ZrNi6Si4 (P-6m2)

The starting structure is a guess, made by putting other elements into another crystal's structure, and relaxing or resizing it with learned potentials.

The geometry is from r2SCAN (500 eV cutoff) under symmetry constraints. Values from the hybrid HSE06 and PBEsol follow a separate relaxation.

Computing times, on virtual CPUs of a shared AMD EPYC server
Method | k-points | One run
r2SCAN | 5×5×9 | 48 s on 1 CPU
PBEsol | 5×5×9 | 33 s on 1 CPU
r2SCAN+rVV10 | 5×5×9 | 40 s on 1 CPU
HSE12s | 5×5×9 | 85 s on 6 CPUs
HSE06 | 5×5×9 | 92 s on 6 CPUs
One run is the wall time to compute the 11-atom cell from scratch, at fixed geometry with those k-points, plus any analysis of its bands, orbitals and charges, which differs between methods.

The properties listed below are for a state with no moment on Ni. The resistivity is only the part that phonons cause in a perfect, ordered crystal, by the Boltzmann equation with harmonic phonons and no thermal expansion. In tests, half of 74 compounds measured 1.1 to 2 times r2SCAN's value, or 1.2 to 2.1 times PBEsol's, in part from their defects. A quarter measured more, carbides often several times as much, and a few about a third less than was computed. The mean over directions is the inverse of the mean conductivity, and is near a polycrystal's value. HSE06 tends to make a metal's bands too wide and its moments too large, so a GGA is often nearer to measurement.

The crystal is hexagonal (P-6m2). Its primitive cell in POSCAR format:
ZrNi6Si4
1.0
6.5235 0 0
-3.2618 5.6495 0
0 0 3.5899
Si Ni Zr
4 6 1
Direct
0.3333 0.6667 0
0.8067 0.1933 0.5
0.3866 0.1933 0.5
0.8067 0.6134 0.5
0.5346 0.4654 0
0.9307 0.4654 0
0.5346 0.0693 0
0.2021 0.7979 0.5
0.5957 0.7979 0.5
0.2021 0.4043 0.5
0 0 0

At 0 K, r2SCAN finds no imaginary vibration in a supercell of 176 atoms.

Method | Formation energy (eV/atom) | Volume per atom (Å³) | Resistivity from phonons at 300 K (mean over directions), in μΩ cm | Bulk modulus (GPa)
r2SCAN | −0.673 | 12.03 | 44.7 | n/a
HSE06 | −0.711 | 11.96 | n/a | n/a
PBEsol | −0.753 | 11.95 | 43.4 | 206

It has no band gap in r2SCAN. It has none in HSE12s or HSE06 either. The tight-binding model GFN1-xTB has no result, as it relaxes the crystal to another structure.